Relaxed structures: I41/amd Sn(100) on Fddd TiGe2(111)

4 cells of Sn(100) on 3 of TiGe2(111), with [001] along [01-1]; the film is strained by +1.8% and −3.9% in the plane and +0.7% along its normal. The learned potential PET-MAD placed the film on the substrate, for up to three pairs of terminations. DFT then relaxed up to 6 Å on each side of the interface, with the rest of the substrate held and the rest of the film rigid, and the same atoms of each slab alone.

The interface (Ge36Sn32Ti18), relaxed in r2SCAN+rVV10:
86
Lattice="-3.7083 4.8769 0 -11.2106 -4.8769 0 0 0 35.84" pbc="T T F"
Ge -9.914 -2.243 7.043
Ge -8.649 2.634 7.043
Ge -3.676 2.634 7.043
Ge -12.187 0.472 7.684
Ge -7.214 0.472 7.684
Ge -2.241 0.472 7.684
Ti -12.339 -2.051 8.108
Ti -7.366 -2.051 8.108
Ti -6.101 2.826 8.108
Ti -14.79 -0.048 8.995
Ti -9.817 -0.048 8.995
Ti -4.844 -0.048 8.995
Ge -9.825 -2.67 9.492
Ge -8.561 2.207 9.492
Ge -3.588 2.207 9.492
Ge -12.342 -0.67 10.296
Ge -7.369 -0.67 10.296
Ge -2.396 -0.67 10.296
Ge -12.318 -3.287 10.646
Ge -11.053 1.59 10.646
Ge -6.08 1.59 10.646
Ge -9.859 -1.315 11.659
Ge -4.886 -1.315 11.659
Ge -3.622 3.562 11.659
Ti -9.869 -3.931 11.942
Ti -8.604 0.946 11.942
Ti -3.632 0.946 11.942
Ti -12.382 -1.974 12.924
Ti -7.408 -1.974 12.916
Ti -6.121 2.893 12.911
Ge -11.168 0.298 13.229
Ge -6.195 0.319 13.292
Ge -1.194 0.326 13.295
Ge -9.98 -2.641 14.235
Ge -8.665 2.197 14.212
Ge -3.694 2.221 14.202
Ge -3.701 -0.423 14.506
Ge -13.639 -0.401 14.594
Ge -8.668 -0.405 14.601
Ge -7.487 -3.246 15.407
Ge -12.401 -3.247 15.679
Ge -6.151 1.586 15.66
Ti -11.201 -0.97 15.839
Ti -6.224 -1.031 15.793
Ti -4.99 3.884 15.758
Ti -3.645 0.91 16.657
Ti -9.927 -3.975 16.846
Ti -8.636 0.872 16.834
Ge -3.861 -1.632 17.133
Ge -2.72 3.246 17.172
Ge -8.893 -1.612 17.308
Ge -11.076 1.075 17.881
Ge -5.831 0.239 18.029
Ge -1.28 0.143 18.1
Sn -11.042 -2.712 19.39
Sn -3.535 1.217 19.477
Sn -7.281 2.006 19.61
Sn -13.026 -0.489 19.678
Sn -9.197 -0.216 19.963
Sn -4.95 3.625 20.505
Sn -7.647 -2.807 20.555
Sn -5.518 -0.823 20.6
Sn -11.154 -3.091 22.473
Sn -13 -0.644 23.025
Sn -8.961 -1.139 23.085
Sn -2.312 0.09 23.087
Sn -6.421 0.496 23.129
Sn -4.171 2.445 23.248
Sn -8.178 2.883 23.226
Sn -10.736 1.291 23.306
Sn -10.341 -4.112 26.065
Sn -7.755 -2.603 26.064
Sn -12.195 -1.674 26.065
Sn -5.663 -0.455 26.065
Sn -9.61 -0.165 26.064
Sn -3.077 1.054 26.064
Sn -7.517 1.984 26.065
Sn -4.931 3.493 26.064
Sn -11.112 -3.105 28.861
Sn -4.58 -1.886 28.861
Sn -8.875 -1.144 28.864
Sn -12.966 -0.666 28.861
Sn -2.343 0.075 28.864
Sn -6.434 0.553 28.861
Sn -10.73 1.294 28.864
Sn -4.197 2.513 28.864

The strained slab of I41/amd Sn(100) alone (Sn32), relaxed in r2SCAN+rVV10:
32
Lattice="-3.7083 4.8769 0 -11.2106 -4.8769 0 0 0 21.6" pbc="T T F"
Sn -10.316 -4.238 6.519
Sn -7.94 -2.461 6.525
Sn -12.17 -1.8 6.519
Sn -5.637 -0.581 6.519
Sn -9.795 -0.022 6.525
Sn -3.262 1.197 6.525
Sn -7.491 1.858 6.519
Sn -5.116 3.635 6.525
Sn -11.15 -3.13 9.291
Sn -4.617 -1.911 9.291
Sn -8.928 -1.149 9.296
Sn -13.004 -0.692 9.291
Sn -2.396 0.07 9.296
Sn -6.471 0.527 9.291
Sn -10.783 1.289 9.296
Sn -4.25 2.508 9.296
Sn -10.405 -4.114 12.281
Sn -7.819 -2.605 12.28
Sn -12.259 -1.675 12.281
Sn -5.727 -0.456 12.281
Sn -9.674 -0.166 12.28
Sn -3.141 1.053 12.28
Sn -7.581 1.982 12.281
Sn -4.995 3.491 12.28
Sn -11.176 -3.106 15.078
Sn -4.644 -1.887 15.078
Sn -8.939 -1.146 15.081
Sn -13.03 -0.668 15.078
Sn -2.407 0.073 15.081
Sn -6.498 0.551 15.078
Sn -10.793 1.293 15.081
Sn -4.261 2.512 15.081
